Relaxed point defects in Cu2InAlSe3S (P1)

Each is one defect in a periodic cell, named by the atoms that it adds and removes. Nearby atoms may have rearranged, and its site needn't be the most stable one. Unless it was free, the lattice is the bulk crystal's, which may come from another functional.

One S vacancy (Al6Cu12In6S5Se18, charge -2), loosely relaxed in r2SCAN:
47
Lattice="-2.8523 8.4152 -5.608 2.8134 -8.4603 -5.61 -11.2391 -0.0007 -0.0001" pbc="T T T"
Cu -5.739 -0.034 -11.163
Se -1.449 -1.625 -9.956
S -4.355 1.361 -9.943
Se -7.228 -1.43 -9.809
Cu -10.718 2.105 -9.37
Cu -5.633 -2.833 -8.625
Cu -5.724 2.609 -8.584
Cu -0.019 -2.98 -8.521
In -2.938 -0.114 -8.467
In -9.02 0.356 -8.451
Se -7.014 -4.16 -7.139
Se -1.325 1.342 -7.07
Se -10.131 4.031 -6.963
Se -4.45 4.01 -7.02
Se -1.381 -4.279 -6.934
Se -10.015 -1.676 -6.89
Se -4.389 -1.61 -6.928
Se -7.002 1.373 -6.904
Cu -7.849 -7.716 -5.771
Al -6.166 -5.939 -5.699
Cu -2.81 2.755 -5.678
Al -0.068 -5.806 -5.613
Cu -8.407 -2.917 -5.576
Al -0.177 -0.228 -5.638
Al -5.756 -0.124 -5.591
Cu -8.486 2.826 -5.6
Al -5.764 5.474 -5.617
Al -11.351 5.594 -5.569
Cu -2.865 -2.927 -5.516
Se -4.429 -4.579 -4.407
S -1.57 4.237 -4.383
Se -9.664 -4.623 -4.278
S -1.539 -1.491 -4.304
S -7.127 -1.45 -4.317
Se -9.91 1.182 -4.344
Se -4.193 1.211 -4.298
S -7.182 4.242 -4.319
In -5.73 -2.959 -2.851
In 0.025 -2.918 -2.855
Cu -8.433 -0.186 -2.947
Cu -2.827 -0.241 -2.914
In -11.392 2.789 -2.912
In -5.764 2.75 -2.851
Se -7.243 1.249 -1.381
Se -1.561 1.195 -1.388
Se -4.244 -1.441 -1.345
Se -9.843 -1.299 -1.29

One S vacancy (Al6Cu12In6S5Se18, charge -1, atomic moments summing to 0.7 μB), loosely relaxed in r2SCAN:
47
Lattice="-2.8523 8.4152 -5.608 2.8134 -8.4603 -5.61 -11.2391 -0.0007 -0.0001" pbc="T T T"
Cu -5.741 -0.04 -11.176
Se -1.418 -1.612 -9.975
S -4.367 1.364 -9.953
Se -7.186 -1.548 -9.874
Cu -10.786 2.206 -9.082
Cu -0.027 -3.009 -8.552
Cu -5.64 -2.923 -8.596
In -9.002 0.18 -8.634
Cu -5.738 2.593 -8.578
In -2.94 -0.115 -8.499
Se -7.055 -4.178 -7.075
Se -1.304 1.362 -7.118
Se -10.092 3.97 -7.069
Se -1.384 -4.284 -6.962
Se -10.031 -1.655 -6.95
Se -4.395 -1.613 -6.962
Se -7.093 1.318 -7.01
Se -4.452 4.005 -7.036
Al -0.152 -0.191 -5.655
Cu -2.817 2.739 -5.695
Al -6.144 -5.875 -5.594
Al -0.079 -5.786 -5.604
Cu -2.841 -2.888 -5.557
Cu -8.442 -2.844 -5.581
Al -5.785 -0.123 -5.646
Cu -8.457 2.82 -5.636
Al -11.363 5.498 -5.632
Al -5.753 5.484 -5.629
Cu -7.825 -7.787 -5.412
Se -4.386 -4.535 -4.406
Se -9.886 1.199 -4.354
S -1.567 4.191 -4.398
Se -9.737 -4.505 -4.269
S -1.529 -1.454 -4.319
S -7.136 -1.421 -4.324
Se -4.22 1.211 -4.321
S -7.167 4.221 -4.343
In -5.699 -2.907 -2.875
Cu -8.428 -0.166 -2.938
Cu -2.781 -0.174 -2.893
In -11.386 2.769 -2.904
In -0.03 -2.86 -2.823
In -5.789 2.728 -2.836
Se -4.219 -1.411 -1.352
Se -9.822 -1.31 -1.273
Se -1.474 1.204 -1.285
Se -7.296 1.259 -1.33

One Se vacancy (Al6Cu12In6S6Se17, charge +2), loosely relaxed in r2SCAN:
47
Lattice="-2.8523 8.4152 -5.608 2.8134 -8.4603 -5.61 -11.2391 -0.0007 -0.0001" pbc="T T T"
Se -1.393 -1.569 -10.017
S -4.363 1.315 -10.003
Se -7.058 -1.711 -9.923
S -10.013 1.358 -9.758
Cu -5.615 -3.081 -8.527
Cu -0.105 -2.962 -8.532
In -2.908 -0.107 -8.494
Cu -11.36 2.681 -8.501
In -8.491 -0.152 -8.447
Cu -5.265 2.322 -8.289
Se -7.008 -4.347 -6.993
Se -1.442 -4.275 -6.977
Se -10.03 -1.633 -7.001
Se -4.418 -1.64 -6.998
Se -7.022 1.423 -7.016
Se -1.432 1.391 -6.966
Se -10.066 4.057 -6.995
Se -4.402 4.069 -7.003
Al -6.342 -6.426 -6.098
Cu -2.49 -2.459 -5.916
Cu -8.307 -8.323 -5.664
Cu -8.488 -2.926 -5.658
Al -5.729 -0.107 -5.671
Al -0.07 -0.096 -5.665
Al -0.126 -5.776 -5.639
Cu -2.873 2.8 -5.614
Cu -8.458 2.858 -5.628
Al -11.462 5.447 -5.592
Al -5.755 5.5 -5.634
Cu -8.442 8.26 -5.584
S -7.181 -1.452 -4.527
Se -9.795 1.251 -4.356
S -7.152 4.229 -4.374
Se 1.373 -4.421 -4.35
S -1.459 -1.319 -4.339
Se -4.258 1.233 -4.338
S -1.649 4.233 -4.335
Cu -8.343 -0.225 -2.982
Cu -2.759 -0.058 -3.001
In -11.413 2.786 -2.99
In -0.106 -2.854 -2.918
In -5.776 2.779 -2.904
In -6.261 -2.186 -2.376
Se -9.792 -1.404 -1.399
Se -4.07 -1.359 -1.44
Se -7.147 1.156 -1.357
Se -1.55 1.265 -1.401

One Se vacancy (Al6Cu12In6S6Se17, charge -2), loosely relaxed in r2SCAN:
47
Lattice="-2.8523 8.4152 -5.608 2.8134 -8.4603 -5.61 -11.2391 -0.0007 -0.0001" pbc="T T T"
Cu -5.646 -0.053 -11.127
Se -1.461 -1.599 -10.03
Se -7.072 -1.622 -9.914
S -9.905 1.326 -9.946
S -4.31 1.417 -9.943
Cu 0.14 -2.872 -8.749
Cu -5.639 -3.048 -8.57
Cu -11.228 2.608 -8.628
In -2.858 -0.037 -8.45
Cu -5.762 2.501 -8.499
In -9.302 -0.893 -8.273
Se -7.263 1.139 -7.162
Se -1.269 -4.116 -7.067
Se -9.985 4.022 -7.066
Se -4.387 -1.574 -7.017
Se -1.156 1.185 -6.953
Se -4.413 3.93 -6.987
Se -7.008 -4.175 -6.893
Al -5.853 -0.092 -5.746
Cu -8.365 2.739 -5.698
Cu -2.697 2.656 -5.678
Al -5.77 5.448 -5.679
Al -11.274 5.496 -5.673
Cu -8.395 -8.376 -5.635
Al -5.751 -5.792 -5.621
Al -0.091 -5.694 -5.644
Cu -2.793 -2.802 -5.612
Al -11.032 -0.445 -5.462
Cu -9.244 -2.015 -5.404
Se -4.17 -4.431 -4.366
Se 1.426 -4.328 -4.371
S -7.199 -1.383 -4.411
Se -4.259 1.199 -4.412
S -7.14 4.184 -4.375
S -1.468 4.173 -4.444
S -1.574 -1.409 -4.262
Se -9.823 1.343 -4.266
In -5.721 -2.844 -2.99
In -0.128 -2.879 -2.857
Cu -8.405 -0.105 -2.938
Cu -2.882 -0.135 -2.926
In -5.667 2.799 -2.893
In -11.293 2.854 -2.818
Se -9.787 -1.414 -1.392
Se -4.218 -1.432 -1.374
Se -7.113 1.263 -1.37
Se -1.603 1.286 -1.409

One Se vacancy (Al6Cu12In6S6Se17, charge +1, atomic moments summing to 0.7 μB), loosely relaxed in r2SCAN:
47
Lattice="-2.8523 8.4152 -5.608 2.8134 -8.4603 -5.61 -11.2391 -0.0007 -0.0001" pbc="T T T"
Se -1.363 -1.57 -10
S -4.362 1.303 -10.035
Se -7.064 -1.711 -9.924
S -10.02 1.353 -9.75
Cu -5.613 -3.079 -8.542
Cu -0.092 -2.967 -8.527
In -2.914 -0.12 -8.511
Cu -11.361 2.672 -8.488
In -8.488 -0.155 -8.439
Cu -5.254 2.317 -8.32
Se -7.012 -4.33 -6.993
Se -1.437 -4.269 -6.97
Se -10.041 -1.625 -6.996
Se -4.419 -1.636 -7.008
Se -7.008 1.435 -7.03
Se -1.45 1.373 -6.971
Se -10.053 3.974 -6.975
Se -4.378 4.037 -7.002
Al -6.387 -6.434 -6.111
Cu -2.493 -2.445 -5.923
Cu -8.313 -8.318 -5.672
Cu -8.483 -2.918 -5.663
Al -5.754 -0.117 -5.671
Al -0.077 -0.095 -5.664
Al -0.117 -5.769 -5.639
Cu -8.428 2.843 -5.61
Cu -2.861 2.784 -5.596
Al -11.432 5.407 -5.631
Al -5.717 5.504 -5.64
Cu -8.41 8.23 -5.646
S -7.174 -1.437 -4.563
Se -9.811 1.25 -4.35
S -7.124 4.233 -4.374
Se 1.375 -4.42 -4.342
S -1.459 -1.319 -4.339
Se -4.263 1.224 -4.335
S -1.645 4.241 -4.34
Cu -8.365 -0.194 -3.02
Cu -2.759 -0.064 -2.996
In -11.405 2.804 -2.995
In -0.108 -2.849 -2.909
In -5.779 2.772 -2.892
In -6.44 -2.005 -2.167
Se -3.993 -1.428 -1.46
Se -9.805 -1.412 -1.4
Se -1.55 1.285 -1.413
Se -7.167 1.19 -1.349

One Se vacancy (Al6Cu12In6S6Se17, charge -1, atomic moments summing to 0.6 μB), loosely relaxed in r2SCAN:
47
Lattice="-2.8523 8.4152 -5.608 2.8134 -8.4603 -5.61 -11.2391 -0.0007 -0.0001" pbc="T T T"
Cu -5.646 -0.048 -11.133
Se -1.438 -1.599 -9.994
Se -7.076 -1.615 -9.892
S -9.917 1.295 -9.895
S -4.304 1.418 -9.943
Cu 0.1 -2.93 -8.69
Cu -5.658 -3.062 -8.553
Cu -11.244 2.643 -8.644
Cu -5.736 2.535 -8.526
In -2.881 -0.046 -8.447
In -9.101 -0.751 -8.193
Se -7.223 1.187 -7.149
Se -1.306 -4.14 -7.047
Se -4.398 -1.59 -7.015
Se -1.195 1.235 -6.961
Se -4.414 3.933 -6.976
Se -10.008 4.023 -7.049
Se -7.024 -4.221 -6.897
Al -0.088 -5.702 -5.654
Al -5.836 -0.098 -5.737
Cu -8.384 2.757 -5.688
Al -11.291 5.509 -5.664
Al -5.767 5.456 -5.661
Cu -8.399 -8.369 -5.622
Al -5.754 -5.82 -5.6
Cu -2.805 -2.806 -5.603
Cu -9.217 -2.054 -5.623
Cu -2.707 2.706 -5.639
Al -11.086 -0.383 -5.54
Se -4.196 -4.421 -4.359
Se -9.813 -4.275 -4.424
S -7.222 -1.397 -4.448
Se -4.254 1.191 -4.4
S -7.149 4.187 -4.367
S -1.452 4.196 -4.396
S -1.525 -1.423 -4.304
Se -9.804 1.284 -4.298
In -5.752 -2.851 -2.979
Cu -2.852 -0.166 -2.95
Cu -8.391 -0.147 -2.937
In -5.687 2.779 -2.892
In -0.12 -2.889 -2.836
In -11.288 2.795 -2.833
Se -9.795 -1.404 -1.382
Se -4.218 -1.427 -1.385
Se -7.129 1.243 -1.366
Se -1.599 1.263 -1.408

One Al vacancy (Al5Cu12In6S6Se18, charge -3), loosely relaxed in r2SCAN:
47
Lattice="-2.8523 8.4152 -5.608 2.8134 -8.4603 -5.61 -11.2391 -0.0007 -0.0001" pbc="T T T"
Cu -5.669 -0.014 -11.185
Se -7.083 -1.631 -9.974
S -4.337 1.392 -9.974
Se -1.45 -1.623 -9.923
S -9.982 1.355 -9.944
Cu -5.65 -3.001 -8.553
Cu -5.624 2.626 -8.552
Cu 0.133 -2.954 -8.521
Cu -11.373 2.564 -8.531
In -8.651 -0.202 -8.411
In -2.835 0.05 -8.401
Se -7.025 -4.256 -6.973
Se -1.4 -4.231 -7.02
Se -4.404 -1.583 -7.025
Se -7.04 1.365 -7.024
Se -10.034 4.013 -7.019
Se -4.417 4.019 -6.957
Se -10.106 -1.544 -6.915
Se -1.306 1.303 -6.898
Al -0.103 -5.739 -5.664
Cu -8.488 -2.76 -5.688
Al -5.761 -0.14 -5.666
Cu -2.733 2.765 -5.709
Al -11.411 5.471 -5.676
Al -5.773 -5.79 -5.632
Cu -2.839 -2.818 -5.552
Al -5.752 5.495 -5.62
Cu -8.473 2.768 -5.507
Se -9.898 1.167 -4.465
S -7.148 -1.408 -4.361
S -1.58 -1.427 -4.35
S -1.516 4.196 -4.36
Se -4.251 -4.442 -4.342
Se 1.378 -4.393 -4.343
Se -4.238 1.194 -4.35
S -7.143 4.221 -4.336
In -0.225 -2.813 -2.966
Cu -8.478 -0.075 -3.029
In -11.236 2.674 -2.981
In -5.73 -2.856 -2.889
Cu -2.815 -0.233 -2.94
In -5.726 2.732 -2.884
Se -9.828 -1.432 -1.425
Se -7.215 1.221 -1.378
Se -1.58 1.255 -1.41
Se -4.219 -1.416 -1.341
Cu -0.007 -0.002 -0.003

One Al vacancy (Al5Cu12In6S6Se18, charge -2, atomic moments summing to 0.8 μB), loosely relaxed in r2SCAN:
47
Lattice="-2.8523 8.4152 -5.608 2.8134 -8.4603 -5.61 -11.2391 -0.0007 -0.0001" pbc="T T T"
Cu -5.671 -0.015 -11.184
Se -7.078 -1.622 -9.963
S -4.337 1.384 -9.964
Se -1.442 -1.619 -9.934
S -9.985 1.371 -9.941
Cu -5.65 -3.006 -8.56
Cu 0.111 -2.968 -8.542
Cu -11.37 2.592 -8.525
Cu -5.628 2.619 -8.538
In -8.653 -0.187 -8.419
In -2.841 0.033 -8.407
Se -7.029 -4.247 -6.979
Se -1.406 -4.236 -7.013
Se -4.399 -1.592 -7.028
Se -7.048 1.362 -7.016
Se -10.025 4.011 -7.007
Se -4.41 4.019 -6.963
Se -10.11 -1.584 -6.937
Se -1.291 1.301 -6.911
Al -0.109 -5.747 -5.659
Cu -8.489 -2.765 -5.669
Al -5.757 -0.149 -5.672
Cu -2.743 2.743 -5.705
Al -11.403 5.486 -5.679
Cu 2.809 -8.447 -5.612
Al -5.765 -5.784 -5.64
Cu -2.838 -2.829 -5.556
Al -5.746 5.497 -5.626
Cu -8.471 2.755 -5.495
Se -9.902 1.166 -4.459
S -7.145 -1.407 -4.354
Se -4.234 1.194 -4.357
S -1.513 4.195 -4.372
Se -4.239 -4.447 -4.337
Se 1.373 -4.387 -4.34
S -1.617 -1.435 -4.331
S -7.144 4.225 -4.346
In -0.211 -2.798 -2.952
Cu -8.478 -0.069 -3.029
In -11.236 2.678 -2.981
In -5.726 -2.869 -2.894
Cu -2.826 -0.221 -2.92
In -5.729 2.743 -2.892
Se -9.822 -1.414 -1.424
Se -7.205 1.226 -1.385
Se -1.577 1.261 -1.407
Se -4.223 -1.413 -1.348

One In vacancy (Al6Cu12In5S6Se18, charge -3), loosely relaxed in r2SCAN:
47
Lattice="-2.8523 8.4152 -5.608 2.8134 -8.4603 -5.61 -11.2391 -0.0007 -0.0001" pbc="T T T"
Cu -5.756 -0.092 -11.119
Se -1.433 -1.63 -9.956
S -4.375 1.376 -9.968
S -9.902 1.325 -9.906
Se -7.196 -1.521 -9.829
Cu -5.682 -2.926 -8.65
Cu -11.222 2.574 -8.594
Cu 0.095 -2.917 -8.489
In -2.947 -0.08 -8.488
Cu -5.741 2.523 -8.486
Se -9.919 -1.446 -7.083
Se -7.183 1.219 -7.109
Se -7.003 -4.217 -7.003
Se -1.381 -4.231 -7.013
Se -4.42 -1.596 -6.989
Se -1.415 1.362 -6.986
Se -10.047 4.013 -6.989
Se -4.444 4.01 -7.015
Cu -8.499 -2.74 -5.665
Al -0.071 -0.231 -5.714
Al -5.844 -0.05 -5.731
Cu -8.355 2.747 -5.682
Cu -8.376 -8.388 -5.572
Al -5.845 -5.816 -5.595
Al -0.13 -5.76 -5.639
Cu -2.828 -2.818 -5.597
Cu -2.83 2.808 -5.6
Al -5.773 5.487 -5.642
Al -11.275 5.558 -5.569
Se -4.232 -4.432 -4.359
S -7.132 -1.415 -4.36
Se -9.881 1.221 -4.353
S -7.163 4.217 -4.359
S -1.523 4.233 -4.362
Se 1.4 -4.428 -4.345
S -1.518 -1.408 -4.342
Se -4.256 1.201 -4.349
Cu -8.449 -0.169 -2.956
In -5.734 -2.892 -2.891
In -0.079 -2.871 -2.882
Cu -2.829 -0.172 -2.947
In -11.345 2.78 -2.881
In -5.758 2.752 -2.885
Se -9.815 -1.427 -1.373
Se -4.215 -1.406 -1.371
Se -7.212 1.242 -1.385
Se -1.595 1.237 -1.388

One In vacancy (Al6Cu12In5S6Se18, charge -2, atomic moments summing to 0.8 μB), relaxed in r2SCAN:
47
Lattice="-2.8523 8.4152 -5.608 2.8134 -8.4603 -5.61 -11.2391 -0.0007 -0.0001" pbc="T T T"
Cu -5.73 -0.097 -11.125
Se -1.445 -1.631 -9.964
S -9.906 1.327 -9.908
S -4.379 1.389 -9.947
Se -7.172 -1.525 -9.841
Cu -5.691 -2.942 -8.663
Cu -11.214 2.588 -8.612
Cu 0.075 -2.905 -8.481
In -2.943 -0.084 -8.485
Cu -5.757 2.526 -8.467
Se -9.908 -1.485 -7.068
Se -7.197 1.196 -7.117
Se -6.997 -4.228 -6.996
Se -1.386 -4.216 -7.014
Se -4.418 -1.604 -7.002
Se -1.408 1.382 -7
Se -10.047 4.019 -6.988
Se -4.442 4.008 -7.014
Al -0.066 -0.192 -5.714
Al -5.838 -0.066 -5.732
Cu -8.36 2.73 -5.698
Cu -8.384 -8.376 -5.565
Al -5.819 -5.816 -5.588
Al -0.134 -5.753 -5.643
Cu -8.517 -2.784 -5.642
Cu -2.834 -2.82 -5.595
Cu -2.826 2.815 -5.598
Al -5.779 5.478 -5.647
Al -11.295 5.554 -5.576
S -7.136 -1.416 -4.358
S -1.513 -1.4 -4.36
Se -4.251 1.204 -4.363
S -7.167 4.199 -4.367
Se -4.224 -4.422 -4.348
Se 1.395 -4.415 -4.341
Se -9.871 1.228 -4.346
S -1.525 4.236 -4.348
Cu -8.44 -0.168 -2.953
Cu -2.83 -0.174 -2.954
In -5.735 -2.886 -2.892
In -0.094 -2.852 -2.873
In -5.746 2.746 -2.888
In -11.348 2.778 -2.874
Se -9.814 -1.411 -1.369
Se -4.213 -1.404 -1.374
Se -7.202 1.238 -1.378
Se -1.603 1.238 -1.385

One interstitial S atom (Al6Cu12In6S7Se18, charge -2), loosely relaxed in r2SCAN:
49
Lattice="-2.8523 8.4152 -5.608 2.8134 -8.4603 -5.61 -11.2391 -0.0007 -0.0001" pbc="T T T"
S -7.434 0.104 -10.478
Se -1.454 -1.551 -10.024
S -4.254 1.482 -9.998
S -10.21 1.439 -9.709
Se -7.574 -2.722 -9.17
Cu -0.028 -2.948 -8.6
Cu -5.624 2.589 -8.556
In -2.962 -0.068 -8.531
In -8.642 -0.112 -8.412
Cu -11.43 2.793 -8.44
Cu -5.44 -3.327 -8.305
Se -4.486 4.128 -7.091
Se -1.403 -4.17 -7.011
Se -4.411 -1.601 -7.012
Se -1.482 1.374 -6.995
Se -10.092 4.118 -6.973
Se -10.082 -1.616 -6.889
Se -7.043 1.406 -6.945
Se -6.769 -4.599 -6.661
Cu -3.059 2.742 -5.765
Al -0.061 -5.677 -5.701
Cu -8.308 -2.99 -5.657
Al -5.794 -0.149 -5.662
Al -5.792 5.612 -5.737
Cu -8.437 -8.288 -5.6
Cu -2.859 -2.829 -5.57
Al -0.182 -0.087 -5.605
Cu -8.501 2.853 -5.624
Al -11.55 5.455 -5.566
Al -5.545 -6.317 -5.42
S -1.868 4.122 -4.517
S -7.14 4.323 -4.475
S -7.161 -1.454 -4.405
Se -4.197 1.132 -4.426
Se -4.194 -4.491 -4.332
Se 1.358 -4.304 -4.33
S -1.563 -1.383 -4.339
Se -9.936 1.307 -4.341
In -5.554 2.932 -3.162
Cu -8.417 -0.109 -3.068
In -5.719 -2.917 -2.948
Cu -2.724 -0.059 -2.911
In -11.267 3.193 -2.943
In -0.067 -2.732 -2.848
Se -7.033 1.42 -1.849
Se -4.216 -1.329 -1.49
Se -1.496 1.421 -1.475
Se -9.764 -1.277 -1.349
Cu -5.429 0.337 -0.301

One interstitial S atom (Al6Cu12In6S7Se18, charge -1, atomic moments summing to 0.8 μB), loosely relaxed in r2SCAN:
49
Lattice="-2.8523 8.4152 -5.608 2.8134 -8.4603 -5.61 -11.2391 -0.0007 -0.0001" pbc="T T T"
S -7.394 0.127 -10.556
Se -1.451 -1.575 -10.011
S -4.247 1.486 -9.983
S -10.194 1.4 -9.737
Se -7.57 -2.584 -9.19
Cu -0.013 -2.949 -8.589
Cu -5.636 2.611 -8.563
In -2.947 -0.079 -8.522
In -8.623 -0.097 -8.395
Cu -11.4 2.754 -8.45
Cu -5.469 -3.283 -8.343
Se -4.477 4.111 -7.075
Se -1.384 -4.162 -6.986
Se -4.407 -1.598 -7.011
Se -7.034 1.408 -6.957
Se -1.482 1.38 -6.99
Se -10.084 4.096 -6.964
Se -10.094 -1.599 -6.886
Se -6.806 -4.544 -6.71
Al -0.042 -5.678 -5.683
Cu -8.341 -2.949 -5.674
Al -5.792 -0.15 -5.662
Cu -3.039 2.75 -5.74
Al -5.788 5.59 -5.718
Cu -8.445 -8.33 -5.603
Cu -2.867 -2.824 -5.571
Al -0.195 -0.088 -5.594
Cu -8.496 2.84 -5.613
Al -11.54 5.448 -5.579
Al -5.579 -6.281 -5.446
S -1.829 4.117 -4.485
S -7.132 4.29 -4.453
S -7.166 -1.446 -4.405
Se -4.201 1.136 -4.416
Se -4.218 -4.492 -4.347
Se 1.391 -4.315 -4.325
S -1.569 -1.393 -4.327
Se -9.937 1.307 -4.336
Cu -8.448 -0.124 -3.062
In -5.514 2.942 -3.129
In -5.74 -2.916 -2.951
In -0.074 -2.761 -2.861
Cu -2.74 -0.067 -2.913
In -11.304 3.133 -2.917
Se -7.069 1.415 -1.848
Se -4.215 -1.354 -1.481
Se -1.51 1.386 -1.453
Se -9.778 -1.306 -1.359
Cu -5.406 0.39 -0.349

One interstitial Se atom (Al6Cu12In6S6Se19, charge -2), loosely relaxed in r2SCAN:
49
Lattice="-2.8523 8.4152 -5.608 2.8134 -8.4603 -5.61 -11.2391 -0.0007 -0.0001" pbc="T T T"
Cu -5.722 -0.022 -11.158
S -10.33 1.23 -10.092
Se -1.399 -1.763 -9.993
S -4.343 1.448 -10.029
Se -7.148 -1.597 -9.897
Se -7.643 2.762 -9.063
In -2.735 0.054 -8.747
Cu -5.62 -2.992 -8.609
Cu -11.297 2.613 -8.562
Cu 0.093 -2.94 -8.489
In -8.487 0.272 -8.505
Cu -5.482 2.23 -8.25
Se -4.219 -1.448 -7.412
Se -1.395 -4.232 -7.084
Se -9.94 -1.477 -7.029
Se -1.421 1.401 -6.959
Se -4.446 3.963 -6.966
Se -7.001 -4.172 -6.921
Se -10.117 3.937 -6.832
Se -6.788 0.951 -6.593
Cu -2.501 -2.458 -5.96
Al -0.14 -5.689 -5.692
Al -0.074 -0.099 -5.651
Cu -8.331 2.589 -5.624
Al -5.816 5.416 -5.604
Al -11.448 5.479 -5.556
Al -5.915 -5.817 -5.494
Cu -8.448 -2.713 -5.532
Cu -2.902 2.722 -5.527
Al -5.569 -0.738 -5.367
Se -4.558 -2.903 -4.856
Se 1.376 -4.391 -4.364
S -7.189 4.118 -4.35
S -1.412 -1.344 -4.33
Se -4.215 1.068 -4.272
Se -9.898 1.269 -4.278
S -1.594 4.178 -4.311
S -7.374 -1.392 -4.034
In -0.133 -2.917 -2.865
Cu -2.803 -0.267 -2.889
In -5.75 2.648 -2.898
Cu -8.593 -0.032 -2.769
In -11.345 2.835 -2.81
In -5.843 -2.924 -2.687
Se -1.664 1.283 -1.438
Se -9.885 -1.467 -1.34
Se -4.212 -1.42 -1.257
Se -7.266 1.293 -1.291
Cu -0.241 -0.103 -0.122

One interstitial Se atom (Al6Cu12In6S6Se19, charge -1, atomic moments summing to 0.7 μB), loosely relaxed in r2SCAN:
49
Lattice="-2.8523 8.4152 -5.608 2.8134 -8.4603 -5.61 -11.2391 -0.0007 -0.0001" pbc="T T T"
Cu -5.716 -0.037 -11.152
Se -1.416 -1.74 -9.976
S -10.27 1.232 -10.047
S -4.344 1.416 -10.007
Se -7.145 -1.598 -9.891
Se -7.625 2.924 -9.078
In -2.733 0.06 -8.685
Cu -5.642 -3.006 -8.601
Cu 0.071 -2.939 -8.497
In -8.516 0.213 -8.48
Cu -11.275 2.623 -8.549
Cu -5.506 2.27 -8.279
Se -4.26 -1.468 -7.368
Se -1.389 -4.259 -7.082
Se -9.957 -1.505 -7.01
Se -4.439 3.97 -6.963
Se -7.012 -4.206 -6.937
Se -1.403 1.412 -6.943
Se -10.119 3.966 -6.837
Se -6.833 1.013 -6.644
Cu -2.487 -2.459 -5.975
Al -0.14 -5.713 -5.674
Cu -8.452 -2.757 -5.555
Al -0.066 -0.099 -5.635
Cu -8.363 2.63 -5.619
Al -5.812 5.421 -5.606
Al -5.89 -5.824 -5.515
Cu -2.903 2.727 -5.531
Al -11.461 5.48 -5.549
Al -5.608 -0.717 -5.403
Se -4.513 -2.98 -4.909
Se 1.378 -4.41 -4.355
S -1.417 -1.345 -4.325
Se -4.25 1.061 -4.302
Se -9.875 1.267 -4.279
S -7.188 4.131 -4.347
S -1.605 4.178 -4.303
S -7.362 -1.423 -4.08
In -0.122 -2.92 -2.866
Cu -2.813 -0.231 -2.908
In -5.765 2.651 -2.896
Cu -8.568 -0.066 -2.79
In -11.365 2.81 -2.824
In -5.836 -2.878 -2.672
Se -1.649 1.256 -1.412
Se -9.88 -1.462 -1.343
Se -4.198 -1.408 -1.274
Se -7.255 1.269 -1.29
Cu -0.194 -0.091 -0.088

One interstitial Al atom (Al7Cu12In6S6Se18, charge +3), loosely relaxed in r2SCAN:
49
Lattice="-2.8523 8.4152 -5.608 2.8134 -8.4603 -5.61 -11.2391 -0.0007 -0.0001" pbc="T T T"
Se -6.979 -1.689 -10.023
Se -1.395 -1.629 -9.972
S -10.038 1.414 -10.031
S -4.384 1.36 -9.958
In -8.541 -0.091 -8.823
Cu -5.56 2.771 -8.676
Cu -0.103 -3.151 -8.648
Cu -5.576 -3.036 -8.615
Cu -11.305 2.624 -8.62
In -2.919 -0.093 -8.55
Se -4.335 -1.66 -7.057
Se -1.378 -4.232 -6.97
Se -6.977 -4.142 -6.992
Se -10.01 -1.454 -6.967
Se -7.062 1.233 -6.951
Se -1.469 1.429 -7.042
Se -10.069 3.916 -7.001
Se -4.443 3.988 -6.981
Al -5.762 -5.754 -5.692
Al -11.36 5.468 -5.695
Al -0.135 -5.779 -5.624
Cu -8.424 -2.773 -5.577
Cu -2.806 -2.83 -5.609
Al -5.488 -0.176 -5.639
Al -0.374 -0.097 -5.62
Cu -8.512 2.729 -5.557
Cu -2.849 2.814 -5.608
Al -5.755 5.476 -5.627
Al -8.525 -0.108 -5.542
Se -4.232 -4.419 -4.395
Se 1.398 -4.387 -4.373
S -7.146 4.153 -4.38
S -1.53 4.218 -4.406
S -1.568 -1.465 -4.314
S -7.011 -1.383 -4.322
Se -10.043 1.223 -4.253
Se -4.156 1.238 -4.303
Cu -8.436 -0.151 -2.966
In -0.113 -2.911 -2.863
Cu -2.799 -0.191 -2.925
In -5.713 2.768 -2.868
In -5.581 -3.046 -2.703
In -11.566 3.007 -2.641
Se -9.794 -1.433 -1.417
Se -4.174 -1.391 -1.356
Se -7.213 1.244 -1.406
Se -1.6 1.202 -1.363
Cu -11.218 -0.014 -0.042
Cu -5.626 0.035 -0.027

One interstitial Al atom (Al7Cu12In6S6Se18, charge +2, atomic moments summing to 0.6 μB), relaxed in r2SCAN:
49
Lattice="-2.8523 8.4152 -5.608 2.8134 -8.4603 -5.61 -11.2391 -0.0007 -0.0001" pbc="T T T"
Se -6.991 -1.699 -10.025
Se -1.417 -1.624 -9.973
S -10.031 1.417 -10.024
S -4.386 1.363 -9.953
In -8.551 -0.104 -8.809
Cu -5.607 -3.055 -8.592
Cu -0.115 -3.102 -8.619
Cu -11.281 2.639 -8.597
Cu -5.57 2.722 -8.627
In -2.921 -0.086 -8.547
Se -4.339 -1.658 -7.056
Se -1.384 -4.234 -6.969
Se -7.005 -4.146 -6.96
Se -10.048 -1.514 -7.027
Se -7.003 1.248 -7.018
Se -1.452 1.415 -7.035
Se -10.042 3.927 -6.985
Se -4.442 3.993 -6.976
Al -5.756 -5.737 -5.687
Al -11.381 5.462 -5.704
Al -0.137 -5.774 -5.613
Cu -8.449 -2.764 -5.581
Cu -2.81 -2.825 -5.603
Al -5.509 -0.183 -5.634
Al -8.521 -0.113 -5.592
Al -0.318 -0.102 -5.619
Cu -8.46 2.707 -5.592
Cu -2.838 2.803 -5.609
Al -5.767 5.474 -5.623
Se -4.193 -4.451 -4.386
S -7.151 4.15 -4.366
S -1.585 4.275 -4.422
Se 1.391 -4.382 -4.349
S -7.005 -1.403 -4.315
S -1.563 -1.444 -4.317
Se -4.16 1.23 -4.302
Se -10.026 1.255 -4.246
Cu -8.427 -0.142 -2.967
In -0.121 -2.893 -2.854
Cu -2.787 -0.179 -2.9
In -5.713 2.757 -2.861
In -5.596 -3.017 -2.768
In -11.534 2.952 -2.738
Se -9.794 -1.412 -1.423
Se -7.215 1.238 -1.397
Se -4.174 -1.403 -1.35
Se -1.617 1.223 -1.329
Cu -11.228 -0.005 -0.034
Cu -5.623 0.02 -0.017
